Relaxed point defects in Ga2Se3 (Cc)

Each is one defect in a periodic cell, named by the atoms that it adds and removes. Nearby atoms may have rearranged, and its site needn't be the most stable one. Unless it was free, the lattice is the bulk crystal's, which may come from another functional.

As in place of one Se atom (AsGa40Se59, charge -1), relaxed in r2SCAN:
100
Lattice="4.6131 11.8291 6.3302 4.6131 -11.8291 6.3302 12.2049 5.9145 -6.3877" pbc="T T T"
Se 8.976 4.892 -4.071
Se 12.352 2.875 -3.904
Se 12.453 6.842 -3.947
Ga 7.995 2.964 -3.174
Ga 11.152 4.92 -3.196
Ga 14.483 10.826 -3.2
Se 4.552 1.013 -0.868
Se 11.276 1.006 -0.887
Se 14.627 6.936 -0.891
Se 14.782 -0.921 -0.769
Se 11.396 5.009 -0.767
Se 7.889 6.869 -0.829
Se 14.793 10.896 -0.774
Se 8.065 -0.925 -0.744
Se 7.929 3.027 -0.72
Se 14.657 3.039 -0.739
As 11.199 9.146 -0.661
Ga 16.785 6.928 -0.05
Ga 10.133 7.064 -0.093
Ga 13.519 8.859 -0.055
Ga 13.466 12.81 -0.053
Ga 16.804 -4.911 -0.028
Ga 13.655 -2.969 0.002
Ga 6.728 1 -0.015
Ga 13.45 1.009 -0.035
Ga 3.564 2.943 0.032
Ga 10.306 2.967 -0.022
Se 16.977 -1.052 2.182
Se 3.5 -1.007 2.305
Se 10.215 -1.003 2.296
Se 6.852 4.893 2.292
Se 13.584 4.904 2.269
Se 16.959 10.822 2.253
Se 3.634 -4.993 2.441
Se 10.37 -4.992 2.42
Se 13.617 -3.034 2.427
Se 6.993 0.916 2.428
Se 13.726 0.918 2.404
Se 10.239 2.886 2.439
Se 16.966 2.872 2.426
Se 10.349 6.825 2.403
Se 17.083 6.841 2.391
Se 13.623 8.794 2.437
Se 10.211 10.84 2.358
Se 13.721 12.744 2.398
Se 6.873 -3.047 2.464
Se 3.512 2.882 2.483
Se 6.878 8.795 2.453
Ga 9.031 -6.922 3.146
Ga 12.405 -1.037 3.124
Ga 9.032 4.921 3.137
Ga 15.759 4.905 3.124
Ga 15.959 8.896 3.147
Ga 12.414 10.793 3.139
Ga 19.123 10.821 3.124
Ga 2.51 -2.939 3.193
Ga 9.24 -2.944 3.175
Ga 5.669 -1.017 3.167
Ga 5.873 2.967 3.191
Ga 12.601 2.967 3.158
Ga 9.251 8.857 3.169
Ga 15.987 -2.912 3.284
Se 15.894 1.011 5.431
Se 19.255 6.939 5.412
Se 5.804 -4.897 5.461
Se 9.151 1.01 5.459
Se 5.807 6.923 5.474
Se 12.526 6.916 5.466
Se 5.816 -8.804 5.629
Se 9.294 -6.837 5.587
Se 9.175 -2.874 5.624
Se 5.937 -0.918 5.607
Se 12.66 -0.933 5.571
Se 5.815 3.033 5.643
Se 12.549 3.024 5.614
Se 19.274 3.03 5.587
Se 9.298 4.99 5.589
Se 16.029 5.003 5.567
Se 9.184 8.95 5.627
Se 15.908 8.963 5.602
Se 5.935 10.907 5.593
Ga 7.975 -4.9 6.331
Ga 11.551 -3.002 6.319
Ga 11.331 0.992 6.3
Ga 8.176 2.949 6.349
Ga 14.919 2.947 6.322
Ga 7.981 6.925 6.329
Ga 14.704 6.939 6.309
Ga 11.547 8.859 6.341
Ga 4.818 -2.969 6.359
Ga 4.82 8.858 6.362
Se 8.111 -1.01 8.633
Se 11.47 4.904 8.616
Se 11.609 0.918 8.741
Se 8.249 -4.996 8.766
Se 8.13 2.883 8.803
Se 14.849 2.88 8.777
Ga 7.133 -2.949 9.523
Ga 10.288 -1.019 9.487
Ga 10.497 2.966 9.514

Be in place of one Ga atom (BeGa19Se30, charge -1), relaxed in r2SCAN:
50
Lattice="8.8413 0 -6.3762 7.9767 5.9145 6.3186 7.9767 -5.9145 6.3186" pbc="T T T"
Se 9.01 1.028 -3.892
Ga 7.782 -0.946 -3.205
Se 4.54 1.008 -0.853
Se 11.288 1.018 -0.898
Se 8.049 -0.918 -0.755
Se 14.788 -0.918 -0.773
Se 11.312 -2.894 -0.71
Se 14.672 3.028 -0.745
Ga 6.745 1.055 -0.055
Ga 10.235 2.953 -0.066
Ga 16.792 -4.888 0.011
Ga 13.681 -2.974 0.049
Ga 13.455 1.007 -0.032
Se 16.844 -1.18 2.34
Se 3.491 -1.032 2.295
Se 10.267 -1.028 2.287
Se 13.574 4.886 2.259
Se 6.892 -3.007 2.448
Se 6.996 0.934 2.407
Se 13.737 0.916 2.407
Se 10.224 2.894 2.406
Se 16.964 2.915 2.432
Se 13.745 -3.014 2.471
Be 15.958 -2.982 3.137
Ga 12.456 -1.069 3.132
Ga 19.009 -1.036 3.106
Ga 12.586 2.949 3.136
Ga 9.255 -2.946 3.181
Ga 5.663 -0.993 3.162
Ga 5.867 2.974 3.172
Ga 19.326 2.959 3.154
Se 15.915 -2.924 5.43
Se 9.163 1.039 5.427
Se 15.898 1.014 5.434
Se 22.632 1.05 5.374
Se 19.396 -0.925 5.549
Se 9.184 -2.88 5.632
Se 12.68 -0.929 5.592
Se 12.544 3.009 5.599
Se 9.297 5.014 5.603
Ga 11.544 -2.968 6.349
Ga 11.326 0.988 6.312
Ga 18.071 0.997 6.297
Ga 14.914 2.956 6.311
Ga 8.19 2.959 6.358
Se 14.833 -1.008 8.6
Se 18.347 0.915 8.743
Se 11.487 -3.023 8.795
Se 11.555 0.89 8.756
Ga 17.001 -1.008 9.475

Be in place of one Ga atom (BeGa19Se30, charge +1), relaxed in r2SCAN:
50
Lattice="8.8413 0 -6.3762 7.9767 5.9145 6.3186 7.9767 -5.9145 6.3186" pbc="T T T"
Se 11.31 0.993 -0.961
Se 4.576 1.025 -0.913
Se 8.087 -0.935 -0.788
Se 14.853 -0.923 -0.795
Se 14.674 3.03 -0.776
Se 11.423 -2.973 -0.735
Ga 13.468 1.009 -0.059
Se 15.059 -4.97 -0.009
Ga 6.729 0.983 -0.03
Ga 10.362 2.92 -0.022
Ga 13.7 -2.842 0.13
Se 16.522 -4.95 1.921
Se 10.174 -1.001 2.201
Se 16.97 -0.976 2.178
Se 3.467 -0.984 2.288
Se 13.458 4.84 2.31
Se 7.004 0.921 2.416
Se 13.713 0.927 2.398
Se 10.183 2.845 2.419
Se 16.988 2.896 2.378
Se 6.866 -3.038 2.459
Se 13.515 -2.939 2.537
Ga 9.244 -2.938 3.133
Ga 5.654 -0.999 3.121
Ga 19.128 -1.01 3.108
Ga 5.859 2.975 3.141
Ga 19.356 2.976 3.118
Ga 15.625 4.757 3.143
Ga 15.857 -2.741 3.19
Ga 12.293 -0.901 3.161
Ga 12.509 2.899 3.194
Se 15.942 1.03 5.375
Se 19.446 -0.935 5.54
Se 9.18 1.027 5.459
Se 9.378 5.011 5.527
Se 9.202 -2.96 5.569
Se 15.967 -2.924 5.59
Se 12.667 -0.897 5.578
Se 12.545 3.015 5.639
Be 8.422 -4.921 6.018
Ga 11.552 -2.96 6.296
Ga 18.089 0.967 6.292
Ga 14.91 2.917 6.311
Ga 8.212 3 6.29
Ga 11.339 1.007 6.351
Se 14.811 -0.992 8.587
Se 11.466 -3.033 8.748
Se 18.347 0.914 8.71
Se 11.635 0.92 8.786
Ga 16.996 -1.012 9.435

Be in place of one Ga atom (BeGa19Se30, atomic moments summing to 0.6 μB), loosely relaxed in r2SCAN:
50
Lattice="8.8413 0 -6.3762 7.9767 5.9145 6.3186 7.9767 -5.9145 6.3186" pbc="T T T"
Se 9.057 0.908 -4.102
Ga 7.8 -0.984 -3.224
Se 4.544 0.998 -0.88
Se 11.267 1.028 -0.914
Se 8.054 -0.92 -0.759
Se 14.797 -0.906 -0.772
Se 14.66 3.034 -0.759
Se 11.328 -2.897 -0.74
Ga 13.691 -2.977 -0.018
Ga 6.723 1.012 -0.022
Ga 13.436 1.012 -0.042
Ga 10.286 2.954 0.007
Se 10.194 -1.058 2.279
Se 3.493 -1.014 2.288
Se 16.941 -1.001 2.273
Se 13.582 4.901 2.263
Se 13.613 -3.055 2.428
Se 7.002 0.918 2.42
Se 13.709 0.911 2.399
Se 16.964 2.881 2.416
Se 6.864 -3.04 2.491
Se 10.226 2.895 2.456
Ga 16 -2.995 3.098
Ga 12.377 -1.031 3.12
Ga 19.122 -1.014 3.117
Ga 19.324 2.964 3.121
Ga 5.66 -0.998 3.164
Ga 5.864 2.971 3.165
Ga 12.583 2.964 3.152
Ga 9.223 -2.966 3.255
Se 15.893 1.011 5.448
Se 9.145 1.051 5.437
Se 22.825 1.074 5.408
Se 15.918 -2.898 5.557
Se 12.618 -0.955 5.565
Se 19.412 -0.913 5.563
Se 12.535 3.025 5.606
Se 9.208 5.093 5.622
Se 9.109 -3.011 5.681
Be 8.021 -4.92 6.323
Ga 11.469 -3.004 6.331
Ga 11.314 0.993 6.303
Ga 18.074 1.01 6.308
Ga 14.893 2.946 6.325
Ga 8.195 3.011 6.336
Se 14.849 -1.037 8.551
Se 11.608 0.914 8.742
Se 18.326 0.922 8.748
Se 11.48 -3.039 8.788
Ga 16.987 -0.989 9.523

Be in place of one Ga atom (BeGa19Se30, charge +2, atomic moments summing to 0.7 μB), relaxed in r2SCAN:
50
Lattice="8.8413 0 -6.3762 7.9767 5.9145 6.3186 7.9767 -5.9145 6.3186" pbc="T T T"
Se 9.024 0.941 -3.956
Ga 7.742 -1.006 -3.209
Se 11.288 1.09 -0.995
Se 14.652 3.048 -0.769
Se 11.279 -2.818 -0.749
Se 8.014 -0.925 -0.708
Se 14.808 -0.921 -0.698
Ga 10.447 3.085 -0.082
Ga 13.627 -2.965 -0.008
Ga 13.434 1.01 -0.045
Ga 6.31 0.506 0.198
Se 10.234 -1.055 2.231
Se 3.52 -1.018 2.295
Se 13.542 4.9 2.279
Se 13.672 -3.088 2.396
Se 13.727 0.895 2.382
Se 10.226 2.861 2.356
Se 16.947 2.877 2.421
Se 6.858 -3.077 2.523
Se 6.977 0.846 2.455
Be 15.82 -3.235 2.929
Se 16.832 -1.21 3.023
Ga 12.423 -1.08 3.086
Ga 12.583 2.931 3.126
Ga 19.303 2.974 3.11
Ga 9.227 -2.938 3.209
Ga 19.282 -1.021 3.248
Ga 5.862 2.958 3.163
Ga 5.642 -1.074 3.273
Se 16.225 -2.392 5.024
Se 22.657 1.099 5.242
Se 12.517 -4.778 5.26
Se 9.109 1.004 5.4
Se 12.659 -0.939 5.54
Se 15.926 1.006 5.501
Se 9.299 4.969 5.54
Se 19.646 -0.793 5.643
Se 12.522 2.989 5.587
Se 9.134 -2.863 5.675
Ga 11.292 0.964 6.24
Ga 7.977 -4.949 6.315
Ga 11.495 -2.927 6.344
Ga 18.136 1.065 6.339
Ga 8.162 2.944 6.334
Ga 14.871 2.907 6.365
Se 14.89 -1.173 8.366
Se 11.559 0.912 8.689
Se 11.466 -3.073 8.787
Se 18.342 0.928 8.778
Ga 16.994 -1.032 9.417

Ge in place of one Se atom (Ga20GeSe29, charge -2), relaxed in r2SCAN:
50
Lattice="8.8413 0 -6.3762 7.9767 5.9145 6.3186 7.9767 -5.9145 6.3186" pbc="T T T"
Se 9.116 0.918 -3.95
Ga 7.825 -0.991 -3.189
Se 11.261 1.034 -0.872
Se 11.278 -2.901 -0.756
Se 8.052 -0.899 -0.77
Se 14.77 -0.948 -0.77
Se 4.49 0.927 -0.795
Se 14.652 3 -0.74
Ga 6.776 1.233 -0.127
Ga 10.056 2.964 -0.103
Ga 16.798 -4.924 -0.027
Ga 13.632 -2.977 -0.002
Ga 13.415 0.984 -0.029
Se 17.03 -1.091 2.117
Se 13.635 4.864 2.237
Se 3.501 -1.047 2.286
Se 10.22 -1.029 2.274
Se 6.897 -3.031 2.439
Se 13.632 -3.021 2.411
Se 6.986 0.874 2.413
Se 13.744 0.896 2.412
Se 10.314 2.892 2.431
Se 16.972 2.863 2.407
Ga 12.406 -1.052 3.114
Ga 19.12 -0.99 3.117
Ga 19.328 2.944 3.115
Ga 9.258 -2.982 3.153
Ga 5.67 -1.007 3.165
Ga 5.904 2.896 3.184
Ga 12.625 2.958 3.158
Ga 16.022 -2.885 3.384
Se 9.153 1.02 5.427
Se 15.903 1.018 5.447
Se 22.618 1.03 5.377
Se 19.448 -0.924 5.536
Se 9.168 -2.907 5.596
Se 12.646 -0.942 5.573
Se 12.575 3.003 5.608
Se 9.311 4.978 5.608
Ge 15.691 -2.503 5.754
Ga 11.533 -3.018 6.32
Ga 11.321 0.99 6.289
Ga 18.099 0.958 6.261
Ga 8.167 2.941 6.333
Ga 14.951 2.985 6.302
Se 14.86 -1.029 8.702
Se 11.637 0.921 8.725
Se 18.371 0.894 8.719
Se 11.524 -3.005 8.783
Ga 17.071 -1.063 9.48

Ge in place of one Se atom (Ga20GeSe29), loosely relaxed in r2SCAN:
50
Lattice="8.8413 0 -6.3762 7.9767 5.9145 6.3186 7.9767 -5.9145 6.3186" pbc="T T T"
Se 9.044 1.082 -3.816
Ga 7.802 -0.913 -3.182
Se 11.302 1.063 -0.894
Se 14.689 3.078 -0.872
Se 14.782 -0.944 -0.753
Se 4.45 0.93 -0.803
Se 11.264 -2.849 -0.747
Se 8.026 -0.925 -0.737
Ga 13.482 1.04 -0.094
Ga 13.603 -2.929 0.038
Ga 16.749 -4.81 0.057
Ga 6.634 0.968 0.054
Ga 10.344 2.981 0.089
Se 10.149 -1.013 2.229
Se 16.989 -0.967 2.219
Se 13.631 4.892 2.211
Se 3.467 -1.042 2.287
Se 13.753 0.919 2.365
Se 16.96 2.964 2.384
Se 6.877 -3.134 2.462
Se 13.553 -2.962 2.478
Se 6.987 0.732 2.481
Se 10.381 2.853 2.54
Ga 12.323 -0.959 3.08
Ga 19.131 -0.992 3.144
Ga 5.905 2.812 3.054
Ga 19.311 2.944 3.119
Ga 9.223 -2.956 3.171
Ga 5.61 -1.125 3.2
Ga 12.718 2.982 3.198
Ga 15.843 -2.661 3.412
Se 15.948 1.005 5.374
Se 12.625 -0.932 5.525
Se 9.167 1.036 5.47
Se 22.572 1.051 5.474
Se 9.172 5.059 5.493
Se 9.151 -2.849 5.618
Se 19.484 -0.906 5.572
Se 12.594 3.009 5.636
Ge 15.945 -2.969 5.919
Ga 11.505 -2.986 6.299
Ga 11.341 1.007 6.326
Ga 18.121 1.007 6.254
Ga 14.94 2.907 6.329
Ga 8.177 2.986 6.311
Se 15.089 -1.445 7.979
Se 18.363 0.924 8.703
Se 11.512 -3.005 8.753
Se 11.651 0.911 8.762
Ga 17.096 -1.053 9.359

Ge in place of one Se atom (Ga20GeSe29, charge +2), relaxed in r2SCAN:
50
Lattice="8.8413 0 -6.3762 7.9767 5.9145 6.3186 7.9767 -5.9145 6.3186" pbc="T T T"
Se 9.182 0.902 -3.893
Ga 7.737 -0.969 -3.162
Se 4.54 1.059 -0.955
Se 14.663 -0.87 -0.834
Se 11.237 1.028 -0.821
Se 11.316 -2.909 -0.668
Se 8.049 -0.92 -0.732
Se 14.626 3.087 -0.728
Ga 6.709 1.031 -0.075
Ga 16.746 -4.978 0.043
Ga 13.67 -3.039 0.053
Ga 13.387 1.134 0.052
Ga 10.262 2.948 0.129
Ge 16.947 -0.794 0.426
Se 3.46 -1.123 2.325
Se 10.319 -0.976 2.28
Se 13.53 4.962 2.328
Se 6.966 0.977 2.381
Se 6.88 -3.017 2.454
Se 13.995 -2.821 2.465
Se 13.774 0.989 2.455
Se 16.922 2.878 2.456
Se 10.211 2.918 2.566
Ga 5.677 -0.976 3.019
Ga 9.24 -2.88 3.087
Ga 16.419 -2.757 3.237
Ga 18.643 -1.351 3.214
Ga 12.496 -0.99 3.162
Ga 19.306 2.858 3.193
Ga 5.817 3.021 3.183
Ga 12.583 3.013 3.222
Se 22.634 1.029 5.347
Se 9.137 1.047 5.361
Se 15.899 1.012 5.443
Se 9.21 -2.896 5.638
Se 19.327 -0.958 5.577
Se 12.731 -0.916 5.621
Se 9.327 5.002 5.631
Se 15.931 -2.841 5.658
Se 12.492 3.015 5.684
Ga 14.891 2.943 6.315
Ga 11.64 -2.957 6.405
Ga 11.369 0.947 6.369
Ga 18.053 0.99 6.353
Ga 8.104 3.032 6.407
Se 14.791 -0.956 8.635
Se 11.443 -3.118 8.811
Se 11.215 0.648 8.786
Se 18.345 0.958 8.798
Ga 16.962 -0.958 9.507

Ge in place of one Se atom (Ga20GeSe29, charge -1, atomic moments summing to 0.6 μB), loosely relaxed in r2SCAN:
50
Lattice="8.8413 0 -6.3762 7.9767 5.9145 6.3186 7.9767 -5.9145 6.3186" pbc="T T T"
Se 9.091 0.995 -3.902
Ga 7.808 -0.942 -3.177
Se 11.254 1.069 -0.87
Se 11.266 -2.866 -0.756
Se 14.757 -0.929 -0.774
Se 4.437 0.92 -0.793
Se 14.665 3.038 -0.772
Se 8.024 -0.888 -0.739
Ga 13.424 1.019 -0.052
Ga 16.779 -4.876 0.006
Ga 13.614 -2.95 -0.012
Ga 6.66 1.105 -0.008
Ga 10.213 3.015 0.021
Se 17.02 -1 2.128
Se 13.628 4.889 2.229
Se 3.483 -1.046 2.282
Se 10.184 -1.01 2.26
Se 13.597 -2.991 2.415
Se 13.748 0.907 2.393
Se 16.961 2.916 2.415
Se 6.888 -3.077 2.452
Se 6.98 0.833 2.457
Se 10.338 2.896 2.497
Ga 12.367 -1.007 3.098
Ga 19.122 -0.983 3.134
Ga 19.321 2.939 3.113
Ga 9.245 -2.965 3.163
Ga 5.646 -1.054 3.166
Ga 5.897 2.893 3.158
Ga 12.667 2.972 3.171
Ga 15.941 -2.772 3.297
Se 9.17 1.03 5.448
Se 15.924 1.012 5.428
Se 22.599 1.037 5.414
Se 9.155 -2.876 5.607
Se 12.641 -0.95 5.551
Se 19.477 -0.897 5.562
Se 12.583 3.002 5.615
Se 9.252 5.015 5.585
Ge 15.852 -2.809 5.732
Ga 11.507 -3.001 6.325
Ga 11.342 0.996 6.315
Ga 18.111 0.991 6.273
Ga 8.171 2.955 6.343
Ga 14.939 2.957 6.32
Se 14.953 -1.192 8.4
Se 18.372 0.914 8.726
Se 11.509 -2.998 8.787
Se 11.655 0.913 8.751
Ga 17.063 -1.035 9.461

Ge in place of one Se atom (Ga20GeSe29, charge +1, atomic moments summing to 0.6 μB), loosely relaxed in r2SCAN:
50
Lattice="8.8413 0 -6.3762 7.9767 5.9145 6.3186 7.9767 -5.9145 6.3186" pbc="T T T"
Se 9.104 0.85 -3.877
Ga 7.747 -1.058 -3.138
Se 4.57 1.012 -0.873
Se 11.239 1.023 -0.868
Se 14.707 -0.921 -0.786
Se 11.26 -2.854 -0.724
Se 8.058 -0.928 -0.716
Se 14.66 3.012 -0.716
Ga 6.763 1.058 -0.056
Ga 10.26 2.999 -0.068
Ga 16.759 -5.038 0.046
Ga 13.597 -2.986 -0.018
Ga 13.405 1.012 -0.009
Ge 17.205 -1.211 1.411
Se 13.584 4.864 2.247
Se 3.451 -0.957 2.289
Se 13.512 -3.068 2.421
Se 10.179 -0.931 2.373
Se 7.043 0.939 2.41
Se 13.747 0.883 2.423
Se 10.228 2.932 2.414
Se 6.83 -2.986 2.5
Se 16.976 2.828 2.482
Ga 15.921 -2.916 2.944
Ga 19.189 -0.93 2.941
Ga 5.631 -0.935 3.129
Ga 12.587 2.943 3.138
Ga 19.356 2.994 3.14
Ga 9.169 -2.859 3.187
Ga 12.38 -1.023 3.166
Ga 5.937 2.969 3.207
Se 22.618 1.016 5.405
Se 15.91 -2.828 5.465
Se 19.314 -0.866 5.451
Se 15.841 1.01 5.512
Se 12.692 -0.936 5.612
Se 12.5 3.049 5.591
Se 9.302 4.925 5.614
Se 9.119 0.844 5.718
Se 9.204 -2.929 5.851
Ga 18.032 1.048 6.333
Ga 14.867 2.971 6.35
Ga 11.647 -2.996 6.444
Ga 11.416 1.013 6.378
Ga 8.136 2.915 6.42
Se 14.849 -1.016 8.587
Se 11.776 1.01 8.791
Se 18.322 0.997 8.814
Se 11.562 -3.051 8.861
Ga 17.003 -0.975 9.477

Mg in place of one Ga atom (Ga19MgSe30, charge +1), relaxed in r2SCAN:
50
Lattice="8.8413 0 -6.3762 7.9767 5.9145 6.3186 7.9767 -5.9145 6.3186" pbc="T T T"
Se 9.184 0.915 -4.012
Ga 7.764 -0.875 -3.212
Se 11.235 0.983 -0.983
Se 4.553 0.964 -0.883
Se 14.727 -0.981 -0.841
Se 8.028 -0.902 -0.773
Se 14.632 2.923 -0.764
Se 11.255 -2.882 -0.747
Ga 16.796 -5.089 -0.065
Ga 13.604 -3.029 -0.064
Ga 13.378 0.916 -0.084
Ga 6.749 1.086 -0.082
Ga 10.239 2.894 -0.073
Ga 16.897 2.874 0.102
Se 17.282 -0.391 2.061
Se 3.487 -0.953 2.232
Se 13.57 4.917 2.23
Se 13.521 -2.971 2.342
Se 6.871 -3.003 2.398
Se 13.694 0.898 2.351
Se 7.007 0.952 2.386
Se 10.243 2.873 2.393
Se 10.077 -0.885 2.456
Se 16.932 2.962 2.515
Mg 15.993 -2.81 2.898
Ga 9.211 -2.951 3.14
Ga 5.663 -0.983 3.084
Ga 12.323 -1.006 3.078
Ga 19.43 -0.833 3.1
Ga 5.877 2.959 3.141
Ga 12.6 2.965 3.082
Ga 19.333 3.06 3.126
Se 22.594 0.944 5.387
Se 15.847 0.979 5.448
Se 15.935 -2.831 5.513
Se 12.706 -1.011 5.544
Se 19.364 -0.932 5.528
Se 12.461 2.965 5.549
Se 9.158 -3.055 5.598
Se 9.308 4.773 5.564
Se 9.028 0.512 6.226
Ga 11.524 -3.028 6.289
Ga 18.038 1.009 6.281
Ga 14.871 2.964 6.262
Ga 11.528 0.897 6.451
Se 14.798 -0.992 8.619
Se 18.33 0.918 8.728
Se 11.47 -2.97 8.764
Se 11.894 1.087 8.84
Ga 16.988 -1.046 9.426

Mg in place of one Ga atom (Ga19MgSe30, atomic moments summing to 0.6 μB), relaxed in r2SCAN:
50
Lattice="8.8413 0 -6.3762 7.9767 5.9145 6.3186 7.9767 -5.9145 6.3186" pbc="T T T"
Se 9.135 0.944 -3.834
Ga 7.841 -0.969 -3.175
Se 11.322 1.01 -0.963
Se 4.547 1.008 -0.858
Se 11.205 -2.861 -0.758
Se 14.771 -0.982 -0.764
Se 14.682 3.007 -0.766
Se 8.05 -0.964 -0.72
Ga 13.548 -2.979 0
Ga 6.731 0.979 -0.009
Ga 13.471 0.992 -0.049
Ga 10.286 2.911 -0.045
Se 10.297 -0.99 2.152
Se 3.516 -1.018 2.276
Se 16.929 -1.027 2.254
Se 13.602 5.001 2.321
Se 7.015 0.927 2.436
Se 13.782 0.966 2.386
Se 10.264 2.869 2.403
Se 16.962 2.91 2.377
Se 6.919 -3.023 2.483
Se 13.592 -2.989 2.466
Ga 9.313 -2.89 3.135
Ga 19.115 -1.005 3.091
Ga 12.423 -0.945 3.132
Ga 12.613 2.994 3.112
Ga 19.311 2.971 3.109
Ga 15.967 -2.967 3.178
Ga 5.683 -1.012 3.164
Ga 5.863 2.975 3.157
Se 15.858 0.984 5.433
Se 9.239 -2.777 5.539
Se 19.373 -0.95 5.533
Se 9.15 0.927 5.501
Se 9.405 4.892 5.526
Se 15.89 -2.894 5.643
Se 12.722 -0.886 5.565
Se 22.418 0.902 5.588
Se 12.54 3.043 5.584
Mg 8.032 -4.91 6.294
Ga 11.544 -2.917 6.268
Ga 11.342 1.007 6.299
Ga 18.045 0.988 6.265
Ga 8.224 2.937 6.277
Ga 14.877 2.915 6.331
Se 11.495 -3.008 8.732
Se 14.832 -0.969 8.665
Se 18.352 0.928 8.694
Se 11.618 0.932 8.752
Ga 17.046 -1.022 9.46

Mg in place of one Ga atom (Ga19MgSe30, charge +3), loosely relaxed in r2SCAN:
50
Lattice="8.8413 0 -6.3762 7.9767 5.9145 6.3186 7.9767 -5.9145 6.3186" pbc="T T T"
Se 8.853 1.461 -3.051
Ga 7.647 -0.745 -2.949
Se 11.41 0.913 -0.971
Se 4.538 0.977 -0.889
Se 11.129 -2.886 -0.755
Se 14.741 -1.046 -0.771
Se 14.646 2.999 -0.744
Se 7.999 -1.044 -0.566
Ga 10.347 2.788 -0.074
Ga 13.397 -2.95 -0.007
Ga 13.483 0.954 0.041
Ga 6.668 0.892 0.066
Ga 16.89 3.013 0.113
Mg 16.045 -2.538 1.517
Se 17.278 -0.23 2.016
Se 3.493 -0.923 2.287
Se 13.6 -2.873 2.374
Se 10.302 2.808 2.379
Se 13.514 4.983 2.379
Se 6.854 -3.102 2.516
Se 10.106 -0.845 2.462
Se 7.007 0.895 2.484
Se 13.786 0.939 2.458
Se 16.941 3.228 2.507
Ga 9.216 -2.898 3.062
Ga 5.668 -1.039 3.127
Ga 12.356 -0.96 3.101
Ga 19.404 -0.83 3.102
Ga 19.335 3.072 3.127
Ga 5.88 2.944 3.163
Ga 12.633 2.962 3.156
Se 16.039 -3.219 5.204
Se 9.364 4.824 5.444
Se 19.31 -0.955 5.525
Se 15.793 0.887 5.455
Se 12.666 -1.01 5.576
Se 12.437 2.973 5.628
Ga 7.962 -5.081 5.651
Se 9.125 -3.004 5.671
Se 22.53 0.844 5.913
Se 9.049 0.68 6.236
Ga 17.976 0.969 6.281
Ga 11.572 -3.035 6.378
Ga 14.803 2.819 6.355
Ga 11.546 0.911 6.507
Se 14.915 -1.217 8.295
Se 18.354 0.945 8.721
Se 11.451 -2.988 8.815
Se 11.904 1.082 8.901
Ga 17.051 -1.089 9.269

Mg in place of one Ga atom (Ga19MgSe30, charge +2, atomic moments summing to 0.6 μB), relaxed in r2SCAN:
50
Lattice="8.8413 0 -6.3762 7.9767 5.9145 6.3186 7.9767 -5.9145 6.3186" pbc="T T T"
Se 9.188 0.931 -4.014
Ga 7.799 -0.873 -3.198
Se 11.238 0.962 -0.988
Se 11.253 -2.872 -0.763
Se 14.737 -0.998 -0.835
Se 8.041 -0.91 -0.761
Se 4.562 0.913 -0.821
Se 14.62 2.931 -0.754
Ga 13.587 -3.033 -0.064
Ga 13.391 0.906 -0.085
Ga 6.791 1.084 -0.061
Ga 10.24 2.898 -0.093
Ga 16.894 2.86 0.093
Se 17.276 -0.383 2.042
Se 13.509 -2.985 2.349
Se 3.488 -0.903 2.275
Se 13.705 0.906 2.345
Se 13.565 4.983 2.299
Se 6.861 -3.015 2.396
Se 10.086 -0.887 2.428
Se 7.016 0.964 2.402
Se 10.256 2.865 2.369
Se 16.924 2.957 2.505
Mg 15.978 -2.807 2.91
Ga 9.207 -2.946 3.12
Ga 5.687 -0.984 3.092
Ga 12.329 -1.002 3.068
Ga 19.419 -0.825 3.08
Ga 12.605 2.968 3.071
Ga 19.324 3.061 3.11
Ga 5.864 2.965 3.152
Se 15.828 0.964 5.439
Se 15.926 -2.814 5.531
Se 12.7 -1.02 5.537
Se 19.354 -0.928 5.506
Se 22.576 0.88 5.457
Se 12.461 2.971 5.543
Se 9.299 4.762 5.545
Se 9.156 -3.046 5.58
Se 9.03 0.505 6.215
Ga 7.985 -5.088 6.308
Ga 11.514 -3.03 6.283
Ga 18.025 1.009 6.256
Ga 14.865 2.95 6.258
Ga 11.525 0.897 6.442
Se 14.79 -0.963 8.654
Se 18.318 0.925 8.699
Se 11.465 -2.975 8.76
Se 11.887 1.1 8.83
Ga 17.01 -1.05 9.408
